Relaxed point defects in TaRu7 (P-6m2)

Each is one defect in a periodic cell, named by the atoms that it adds and removes. Nearby atoms may have rearranged, and its site needn't be the most stable one. Unless it was free, the lattice is the bulk crystal's, which may come from another functional.

Au in place of one Ta atom (AuRu42Ta5), relaxed in r2SCAN:
48
Lattice="8.1999 4.7342 0 -8.1999 4.7342 0 2.7333 4.7342 8.6611" pbc="T T T"
Au 0 0 0
Ru -4.141 2.391 0
Ru -1.347 2.385 0.003
Ru 4.141 2.391 0
Ru -5.46 4.708 0.003
Ta -2.733 4.734 0.009
Ru 0 4.687 0
Ru -1.392 7.109 0.003
Ru 2.728 3.109 2.154
Ru -0.002 3.165 2.174
Ru -6.816 5.535 2.179
Ru -4.141 5.542 2.163
Ru -1.33 5.549 2.163
Ru 4.144 5.542 2.154
Ru 6.815 5.532 2.179
Ru 1.328 5.552 2.154
Ru 5.471 7.846 2.163
Ru -2.74 7.884 2.174
Ru 0.001 7.87 2.179
Ru 2.742 7.888 2.174
Ru 1.351 2.376 4.331
Ta -2.733 4.734 4.331
Ru 0.004 4.703 4.35
Ta 2.733 4.734 4.26
Ru -4.074 7.12 4.35
Ru -1.392 7.12 4.311
Ru 1.383 7.11 4.331
Ru 4.071 7.114 4.35
Ru 6.862 7.114 4.311
Ru 2.73 9.437 4.311
Ru -2.733 9.45 4.331
Ta 0 9.468 4.401
Ru -1.326 5.542 6.498
Ru 1.349 5.535 6.482
Ru 4.119 5.532 6.482
Ru 0.005 7.843 6.507
Ru 5.462 7.846 6.498
Ru -2.726 7.884 6.487
Ru 2.736 7.9 6.487
Ru 8.191 7.888 6.487
Ru -1.41 10.276 6.507
Ru 1.405 10.286 6.507
Ru 4.063 10.284 6.498
Ru 2.732 12.604 6.482
Ru 4.081 7.12 8.658
Ru 8.194 9.443 8.658
Ta 5.467 9.468 8.652
Ru 4.125 11.843 8.658

Au in place of one Ru atom (AuRu41Ta6), relaxed in r2SCAN:
48
Lattice="8.1999 4.7342 0 -8.1999 4.7342 0 2.7333 4.7342 8.6611" pbc="T T T"
Ru 1.333 2.385 0.004
Ru 0.001 4.704 0.001
Ta 8.198 4.733 -0.001
Ru -1.395 7.123 0.004
Ru 4.065 7.118 0.009
Ru 2.728 3.148 2.165
Ru -0.005 3.159 2.165
Ru -6.829 5.532 2.166
Au -4.119 5.534 2.165
Ru -1.304 5.533 2.167
Ru 1.331 5.547 2.167
Ru 4.144 5.537 2.162
Ru 6.795 5.542 2.163
Ru 0.01 7.845 2.168
Ru 2.694 7.843 2.167
Ru 5.49 7.831 2.163
Ru -2.712 7.948 2.164
Ru 1.335 2.387 4.326
Ru 0.003 4.704 4.333
Ta 2.733 4.736 4.331
Ru -1.399 7.123 4.321
Ru 1.389 7.111 4.337
Ru 4.067 7.115 4.326
Ru 6.86 7.115 4.33
Ru -2.734 9.445 4.337
Ta -0.004 9.467 4.332
Ru -4.078 7.134 4.361
Ru 2.716 9.431 4.358
Ta 5.493 9.453 4.383
Ru -1.325 5.544 6.498
Ru 1.336 5.541 6.496
Ru 4.135 5.54 6.497
Ru 0.003 7.844 6.493
Ru 5.473 7.849 6.501
Ru -2.739 7.893 6.496
Ru 2.728 7.894 6.499
Ru 8.194 7.893 6.492
Ru -1.401 10.279 6.49
Ru 1.406 10.272 6.491
Ru 4.064 10.276 6.502
Ru 2.736 12.586 6.494
Ru 6.857 7.135 8.634
Ru -2.751 9.433 8.631
Ta 0.026 9.453 8.609
Ru 1.394 7.114 8.658
Ru 8.202 9.444 8.654
Ta 5.466 9.472 8.66
Ru 4.12 11.847 8.654
